Relaxed surfaces of Ca4GeSiO8 (F-43m)

Miller indices refer to the conventional cell with roughly a = 8.9 Å. A slab's termination, or an adsorbate's site, needn't be the most stable one. Unless it was free, the lattice is the bulk crystal's, which may come from another functional.

A (310) slab (32 Ca, 8 Ge, 64 O and 8 Si atoms), relaxed in r2SCAN with the first 38 atoms held:
112
Lattice="8.8803 0 0 0 14.0409 0 0 0 26.3527" pbc="T T F"
O 7.849 13.389 11.17
O 3.188 6.409 11.25
O 5.693 1.584 11.682
O 5.471 8.524 11.722
O 1.031 1.304 11.822
Ca 3.336 1.396 11.776
Ca 7.777 8.433 11.768
O 1.253 8.244 11.862
O 7.628 3.42 12.294
O 3.409 10.481 12.374
Ge 0 0 12.474
Ca 1.104 3.514 12.482
Si 2.22 7.02 12.474
Ca 1.104 10.527 12.466
O 3.409 3.56 12.574
O 7.628 10.621 12.655
O 1.253 5.797 13.086
O 1.031 12.737 13.126
O 5.471 5.516 13.226
Ca 7.777 5.608 13.18
Ca 3.336 12.645 13.172
O 5.693 12.457 13.266
O 3.188 7.632 13.698
O 7.849 0.652 13.778
Ca 5.544 0.698 13.87
Ge 4.44 4.212 13.878
Ca 5.544 7.727 13.886
Si 6.66 11.233 13.878
O 7.849 7.772 13.978
O 3.188 0.792 14.059
O 5.471 2.908 14.53
O 5.693 10.009 14.49
Ca 7.777 2.816 14.576
O 1.031 9.729 14.63
Ca 3.336 9.821 14.584
O 1.253 2.628 14.671
O 7.628 11.845 15.102
O 3.409 4.864 15.183
O 2.419 9.01 7.301
O 5.161 1.888 7.563
Ca 6.532 7.037 7.628
O 6.073 9.434 7.556
Ca 3.885 10.409 7.937
O 3.56 13.618 8.149
Ge 3.737 1.292 8.201
O 7.749 5.241 8.346
Ca 3 7.151 8.259
Ca 6.057 3.876 8.417
O 4.794 5.789 8.441
O 6.531 12.622 8.88
O 0.939 6.888 8.998
Ca 8.591 12.324 8.97
Ca 1.127 9.155 9.1
Si 6.554 9.547 9.09
O 2.134 11.543 9.234
O 1.242 13.995 9.166
O 2.966 2.255 9.382
O 6.747 8.002 9.546
Si 2.55 13.084 9.458
O 7.958 10.227 9.63
Ca 6.176 0.42 9.722
Ca 0.58 2.008 9.684
Ge 8.832 5.643 9.692
O 7.29 2.385 9.8
O 3.24 8.856 9.806
O 5.291 10.336 9.906
O 0.97 4.24 10.188
Ca 3.278 4.466 10.325
O 5.529 4.035 10.612
Ca 5.498 6.385 10.709
O 3.474 13.415 10.762
O 7.85 6.159 11.079
Ge 4.163 9.465 11.105
Ca 6.376 11.826 11.111
Si 6.543 2.904 11.197
Si 2.103 1.308 15.156
Ca 1.935 6.427 15.242
Ge 8.603 8.788 15.247
O 3.41 12.094 15.273
O 7.914 4.838 15.59
Ca 1.058 11.868 15.644
O 1.089 0.177 15.741
Ca 7.718 13.787 16.028
O 5.41 14.013 16.165
O 0.851 7.917 16.446
O 7.68 9.397 16.546
O 2.85 1.827 16.553
Ca 1.736 3.792 16.631
Ca 5.02 2.205 16.669
O 3.518 8.026 16.722
Ge 4.392 12.61 16.661
O 2.307 10.251 16.806
Si 6.99 5.169 16.895
O 7.406 1.958 16.97
O 6.574 6.71 17.118
O 5.682 4.259 17.187
Si 2.113 8.706 17.263
Ca 5.568 9.099 17.252
Ca 4.151 5.93 17.383
O 5.379 11.365 17.355
O 2.091 5.631 17.472
Ca 1.616 0.337 17.936
O 0.354 12.464 17.912
O 3.309 13.012 18.006
Ca 7.44 11.102 18.094
Ge 8.177 2.92 18.151
O 8 4.635 18.204
Ca 8.325 7.845 18.416
Ca 2.092 11.216 18.724
O 0.721 2.324 18.79
O 1.632 8.819 18.796
O 6.859 9.243 19.051

A (310) slab (32 Ca, 8 Ge, 64 O and 8 Si atoms), relaxed in r2SCAN with the first 38 atoms held:
112
Lattice="8.8803 0 0 0 14.0409 0 0 0 26.2607" pbc="T T F"
O 7.849 7.772 11.124
O 3.188 0.792 11.204
O 5.693 10.009 11.636
Ca 7.777 2.816 11.722
O 5.471 2.908 11.676
Ca 3.336 9.821 11.73
O 1.253 2.628 11.816
O 1.031 9.729 11.776
O 7.628 11.845 12.248
O 3.409 4.864 12.328
Si 2.22 1.404 12.428
Ca 1.104 4.91 12.42
Ge 0 8.425 12.428
Ca 1.104 11.939 12.436
O 3.409 11.985 12.528
O 7.628 5.004 12.609
O 1.253 0.18 13.04
Ca 3.336 7.028 13.126
O 1.031 7.12 13.08
Ca 7.777 14.033 13.134
O 5.693 6.84 13.22
O 5.471 13.941 13.18
O 3.188 2.016 13.652
O 7.849 9.077 13.733
Ca 5.544 2.11 13.84
Si 6.66 5.616 13.832
Ca 5.544 9.123 13.824
Ge 4.44 12.637 13.832
O 7.849 2.156 13.932
O 3.188 9.217 14.013
O 5.693 4.393 14.444
Ca 3.336 4.204 14.538
Ca 7.777 11.241 14.53
O 5.471 11.333 14.485
O 1.031 4.112 14.584
O 1.253 11.053 14.625
O 7.628 6.228 15.056
O 3.409 13.289 15.137
Ca 5.967 6.853 6.655
O 7.817 7.321 7.177
O 5.339 10.124 7.361
O 5.757 4.928 7.658
O 3.117 7.914 8.028
Ca 7.377 9.2 8.166
Ca 6.047 12.35 8.277
O 8.01 13.301 8.314
Ge 4.321 9.244 8.471
Ca 3.447 1.573 8.702
Ca 3.811 5.666 8.679
O 4.478 13.823 8.659
O 5.543 7.944 8.839
O 1.161 1.25 8.858
O 5.638 2.577 8.978
Si 6.234 4.05 8.96
O 0.786 8.519 9.106
Ca 8.346 6.497 9.165
O 1.656 6.062 9.284
O 7.805 4.181 9.405
Si 2.102 7.654 9.378
O 3.333 10.343 9.439
Ca 1.001 3.265 9.546
Ge 0.094 14.034 9.532
Ca 0.797 10.647 9.641
O 3.179 3.699 9.746
O 7.448 10.721 9.758
O 5.417 5.076 10.159
Ca 3.429 12.75 10.291
O 1.127 12.753 10.261
Ca 5.614 0.685 10.547
O 5.691 12.427 10.537
O 3.152 7.719 10.666
O 7.933 0.744 10.835
Ca 5.791 7.401 11.03
Ge 4.278 3.979 11.103
Si 6.626 11.232 11.096
Ge 8.718 3.041 15.158
Si 2.185 9.83 15.165
Ca 1.351 13.66 15.231
O 3.493 6.276 15.425
O 7.592 13.342 15.594
Ca 1.174 6.336 15.713
O 1.251 8.634 15.723
O 5.567 8.308 15.999
Ca 7.87 8.312 15.97
O 0.977 1.945 16.101
O 7.619 3.321 16.515
O 3.007 10.34 16.503
Ca 5.238 10.414 16.619
Ca 5.441 3.755 16.715
Ge 4.534 7.027 16.729
O 7.773 10.719 16.822
O 3.365 2.839 16.856
Si 6.542 13.407 16.883
O 6.096 0.958 16.977
Ca 3.906 0.523 17.096
O 5.227 12.542 17.155
Si 1.794 2.971 17.301
O 1.197 4.443 17.283
O 5.601 5.77 17.403
O 1.103 13.118 17.422
Ca 8.251 1.354 17.581
Ca 7.887 5.448 17.559
O 0.038 7.238 17.602
Ge 8.761 11.817 17.789
O 3.57 7.76 17.947
Ca 1.607 8.711 17.984
Ca 2.937 11.862 18.095
O 7.557 13.148 18.233
O 1.317 2.092 18.603
O 0.899 10.938 18.9
O 3.377 13.741 19.083
Ca 1.527 0.168 19.606

A (100) slab (24 Ca, 6 Ge, 48 O and 6 Si atoms), relaxed in r2SCAN with the first 40 atoms held:
84
Lattice="6.2793 0 0 0 12.5586 0 0 0 28.3404" pbc="T T F"
O 1.368 3.14 11.95
O 4.911 3.14 11.95
O 1.368 9.419 11.95
O 4.911 9.419 11.95
Ca 3.14 1.579 12.099
Ca 3.14 4.701 12.099
Ca 3.14 7.858 12.099
Ca 3.14 10.98 12.099
O 1.458 0 12.172
O 4.821 0 12.172
O 1.458 6.279 12.172
O 4.821 6.279 12.172
Ge 0 0 13.203
Ge 0 6.279 13.203
O 0 1.458 14.234
O 0 4.821 14.234
O 0 7.737 14.234
O 0 11.1 14.234
Ca 1.579 3.14 14.306
Ca 4.701 3.14 14.306
Ca 1.579 9.419 14.306
Ca 4.701 9.419 14.306
O 3.14 1.368 14.455
O 3.14 4.911 14.455
O 3.14 7.648 14.455
O 3.14 11.19 14.455
Si 3.14 0 15.423
Si 3.14 6.279 15.423
O 1.771 0 16.39
O 4.508 0 16.39
O 1.771 6.279 16.39
O 4.508 6.279 16.39
Ca 0 1.561 16.539
Ca 0 4.718 16.539
Ca 0 7.84 16.539
Ca 0 10.998 16.539
O 1.682 3.14 16.612
O 4.598 3.14 16.612
O 1.682 9.419 16.612
O 4.598 9.419 16.612
Ca 6.278 1.406 6.73
Ca 0.001 7.685 6.73
O 4.554 2.642 7.433
O 1.708 2.659 7.438
O 1.726 8.921 7.433
O 4.571 8.938 7.438
O 0 6.035 7.91
O 0 12.314 7.91
Ca 6.263 3.883 8.236
Ca 0.017 10.162 8.236
Ge 3.134 2.906 8.476
Ge 3.146 9.186 8.476
O 3.148 4.518 9.272
O 3.131 10.797 9.272
Ca 1.426 0.102 9.689
Ca 4.843 0.098 9.676
O 3.135 1.581 9.686
Ca 1.437 6.377 9.676
Ca 4.854 6.382 9.689
O 3.145 7.861 9.686
O 6.274 1.981 9.951
O 0.005 8.261 9.951
O 0.004 4.612 10.264
O 6.275 10.892 10.264
Si 0 3.185 11.065
Si 0 9.464 11.065
Ge 3.134 3.139 17.646
Ge 3.146 9.419 17.646
O 3.154 1.684 18.651
O 3.154 4.594 18.65
O 3.125 7.964 18.651
O 3.126 10.874 18.65
Ca 1.682 0.011 18.835
O 0.004 1.728 18.844
O 0.004 4.551 18.844
Ca 1.681 6.268 18.836
Ca 4.597 6.291 18.835
O 6.275 8.007 18.844
O 6.275 10.83 18.844
Ca 4.598 12.547 18.836
Si 6.066 3.139 19.639
Si 0.213 9.419 19.639
O 5.684 3.139 21.112
O 0.595 9.419 21.112

A (210) slab (24 Ca, 6 Ge, 48 O and 6 Si atoms), relaxed in r2SCAN with the first 33 atoms held:
84
Lattice="8.8803 0 0 -4.4401 9.9284 0 0 0 26.9764" pbc="T T F"
Ca -1.104 2.491 11.415
O 5.471 2.588 11.382
Ca 5.544 7.449 11.426
O 1.253 2.291 11.481
O -1.031 7.482 11.524
Si 2.22 0.993 11.914
O 3.409 4.432 12.305
O -3.188 9.623 12.347
Ca 1.104 4.465 12.402
O 1.031 9.326 12.446
Ca 3.336 9.424 12.413
O -1.253 4.532 12.602
Ge 0 7.943 12.907
O 3.188 1.426 13.212
Ca 5.544 1.492 13.412
Ca 3.336 6.462 13.401
O 1.031 6.559 13.368
O 7.849 1.525 13.509
O 5.693 6.262 13.467
Si -2.22 4.964 13.9
O 5.693 3.666 14.332
O -1.031 8.404 14.29
O 1.031 3.369 14.432
Ca 3.336 3.466 14.399
Ca -3.336 8.436 14.388
O 3.188 8.503 14.587
Ge 0 1.986 14.893
O -1.253 5.397 15.198
Ca 3.336 0.505 15.386
O 1.031 0.602 15.354
Ca 1.104 5.463 15.397
O 5.693 0.305 15.453
O 3.409 5.496 15.495
O 5.595 4.116 7.361
O 1.052 1.45 8.303
Si 6.24 3.068 8.316
Ca 5.191 6.163 8.275
O 5.517 1.65 8.414
O -1.573 6.524 8.593
Ca 3.237 1.749 8.656
Ca 1.675 4.62 8.682
O 2.931 6.435 8.712
O -1.355 3.356 9.206
O -3.41 8.641 9.315
Ge 0.397 0.299 9.364
Ca -0.99 8.334 9.376
O 3.424 3.63 9.574
O 1.249 8.301 9.603
Si 2.174 7.044 10.029
Ca 5.533 0.414 10.343
O 7.861 0.506 10.322
Ca -1.179 5.43 10.382
O 1.176 5.748 10.449
O 5.415 5.349 10.458
O 3.125 0.567 10.566
Ge 4.443 3.987 10.977
O 3.213 7.424 11.277
Si 2.339 9.069 15.897
Ca -1.206 7.286 16.221
O -1.047 2.376 16.256
O 5.446 7.456 16.444
O 1.415 7.858 16.611
O 3.223 2.393 16.661
Ca 5.563 2.42 16.741
Ge 4.455 6.048 16.798
O 3.464 9.431 17.053
O 5.465 4.7 17.194
O 1.182 4.066 17.29
Ca -1.131 4.43 17.359
Ca -3.21 9.593 17.406
O -1.049 9.122 17.511
Si 2.138 2.844 17.855
O -0.295 6.472 17.994
Ge 0.424 8.384 18.251
Ca 7.758 1.426 18.384
O 1.168 1.624 18.371
O 3.713 6.339 18.411
O 1.393 9.9 18.563
O 6.636 3.126 18.853
Ca 1.561 5.514 18.962
Ca 3.051 8.373 19.035
O 2.899 3.532 19.129
Ca 4.913 4.32 19.319
O 1.211 7.594 19.703

A (111) slab (16 Ca, 4 Ge, 32 O and 4 Si atoms), relaxed in r2SCAN with the first 26 atoms held:
56
Lattice="6.2793 0 0 0 10.8761 0 0 0 25.2741" pbc="T T F"
Ge 0 0 10.711
Ge 3.14 5.438 10.711
O 3.14 1.813 11.105
O 0 7.251 11.105
O 0 1.684 11.306
O 1.682 4.596 11.306
O 4.598 4.596 11.306
O 3.14 7.122 11.306
O 1.458 10.034 11.306
O 4.821 10.034 11.306
Ca 3.14 0.01 12.637
Ca 1.579 2.714 12.637
Ca 4.701 2.714 12.637
Ca 0 5.448 12.637
Ca 1.561 8.152 12.637
Ca 4.718 8.152 12.637
O 1.368 0.79 13.997
O 4.911 0.79 13.997
O 3.14 3.858 13.997
O 1.771 6.228 13.997
O 4.508 6.228 13.997
O 0 9.296 13.997
O 0 3.625 14.052
O 3.14 9.063 14.052
Si 0 0 14.556
Si 3.14 5.438 14.556
Ca 2.7 7.098 7.923
Ca 5.431 9.896 8.015
Ca 4.325 4.101 8.133
O 2.551 2.629 8.571
O 0.922 8.029 8.658
O 3.693 0.183 8.804
O 5.941 5.637 8.775
O 4.604 7.945 8.817
O 2.84 5.385 8.974
O 0.562 0.029 9.059
O 5.021 2.387 9.068
Si 6.002 7.135 9.441
Si 3.569 1.703 9.451
Ca 0.719 3.297 9.655
Ca 2.713 9.373 9.771
Ca 3.805 2.299 15.561
Ca 5.671 7.166 15.641
Ge 0.364 3.795 15.843
Ge 2.666 9.139 15.774
O 3.486 5.404 16.126
O 6.141 10.799 16.177
O 1.9 3.069 16.368
O 1.281 8.331 16.496
O 0.348 5.386 16.58
O 2.914 10.76 16.605
O 3.949 8.255 16.743
O 5.603 2.684 16.78
Ca 1.152 1.296 17.142
Ca 2.166 6.436 17.276
Ca 4.758 10.042 17.512
